Relaxed point defects in CaTiO3 (Pnma)

Each is one defect in a periodic cell, named by the atoms that it adds and removes. Nearby atoms may have rearranged, and its site needn't be the most stable one. Unless it was free, the lattice is the bulk crystal's, which may come from another functional.

One O vacancy (Ca16O47Ti16), relaxed in r2SCAN:
79
Lattice="0 0 10.7225 -5.4507 7.6241 5.3613 0 -15.2482 -10.7225" pbc="T T T"
O -1.429 -11.097 -6.523
O -0.049 -13.298 -5.81
Ca -2.958 -9.538 -5.433
Ti -5.432 -7.632 -5.359
Ti -0.088 -11.476 -5.168
O -3.859 -7.327 -4.233
O -1.128 -7.32 -3.788
O -1.115 -11.778 -3.746
O -2.586 -9.535 -3.11
Ca -5.257 -5.814 -2.786
Ti -2.72 -7.644 -2.678
Ca -0.205 -9.503 -2.615
O -2.923 -5.673 -2.206
O -4.303 -7.962 -1.563
O -1.588 -11.132 -1.109
O -1.582 -7.921 -1.118
O -1.664 -3.518 -1.095
O -0.077 -13.345 -0.367
O -0.096 -5.716 -0.408
Ti -0.009 -11.426 0.011
Ca -2.941 -9.507 -0.024
Ti -5.431 -7.629 0
Ti 0 -7.619 -0.005
Ca -2.48 -5.724 0.068
Ca -2.832 -1.815 0.064
O -5.241 -1.955 0.324
O -3.835 -4.092 1.046
O -3.864 -7.33 1.122
O -3.855 0.298 1.128
O -1.153 0.25 1.549
O -1.139 -11.751 1.558
O -1.127 -7.337 1.576
O -1.122 -4.105 1.585
O -2.616 -9.529 2.28
O -2.625 -1.911 2.331
Ca -5.134 1.855 2.642
Ti -2.7 -11.437 2.664
Ca -0.278 -9.414 2.691
Ti -2.723 -7.621 2.679
Ca -5.213 -5.788 2.707
Ti -2.71 -3.815 2.703
Ca -0.247 -1.894 2.712
Ti -2.713 0.001 2.708
O -2.833 -5.719 3.071
O -2.789 1.909 3.103
O -4.297 -7.92 3.804
O -4.307 -3.529 3.809
O -4.304 -0.289 3.805
O -4.285 4.119 3.809
O -1.578 -7.925 4.254
O -1.594 -3.529 4.283
O -1.571 -0.287 4.254
O -0.087 -5.717 4.947
Ca -2.958 -1.887 5.335
Ca -2.503 -5.75 5.365
Ca -2.51 1.846 5.408
Ti -5.432 3.798 5.374
O -5.35 -1.906 5.766
O -5.365 5.71 5.753
O -3.863 0.283 6.482
O -3.844 3.507 6.47
O -3.884 -4.11 6.589
O -1.147 0.29 6.914
O -1.078 -4.185 6.95
O -2.701 -1.971 7.714
Ti -2.524 -3.893 7.944
Ca -5.214 1.887 7.986
Ca -0.196 -1.869 8.108
Ti -2.731 0 8.054
Ti -2.768 3.825 8.086
O -2.829 1.913 8.451
O -4.319 4.142 9.144
O -4.31 -0.276 9.153
O -1.558 -0.281 9.584
Ti -5.433 0.015 10.718
Ti -5.402 3.816 10.679
Ca -2.475 1.894 10.771
O -5.354 5.707 11.15
O -3.844 3.504 11.834
